Relaxed surfaces of Sb3TeBr7 (P3m1)

Miller indices refer to the conventional cell with roughly a = 8.3 Å, c = 7.3 Å. A slab's termination, or an adsorbate's site, needn't be the most stable one. Unless it was free, the lattice is the bulk crystal's, which may come from another functional.

A (0001) slab (21 Br, 9 Sb and 3 Te atoms), relaxed in r2SCAN+rVV10 with the first 11 atoms held:
33
Lattice="8.1222 0 0 -4.0611 7.034 0 0 0 30.7805" pbc="T T F"
Br 0 4.689 13.53
Br 2.046 1.182 13.78
Br 6.076 1.182 13.78
Br 4.061 4.671 13.78
Sb 0 2.313 15.409
Sb -2.058 5.878 15.409
Sb 2.058 5.878 15.409
Br 4.061 0.007 16.998
Br 2.037 3.513 16.998
Br 6.085 3.513 16.998
Te 0 0 17.251
Br 0 4.689 7.006
Br 1.991 1.15 7.318
Br 6.131 1.15 7.318
Br 4.061 4.735 7.318
Sb 0 2.311 8.921
Sb -2.06 5.879 8.921
Sb 2.06 5.879 8.921
Br -2.023 3.522 10.522
Br 2.023 3.522 10.522
Br 0 7.025 10.522
Te 0 0 10.727
Br 0 4.689 20.023
Br 2.028 1.171 20.293
Br 6.094 1.171 20.293
Br 4.061 4.692 20.293
Sb 0 2.314 21.891
Sb -2.057 5.877 21.891
Sb 2.057 5.877 21.891
Br -1.998 3.536 23.483
Br 1.998 3.536 23.483
Br 0 6.996 23.483
Te 0 0 23.713
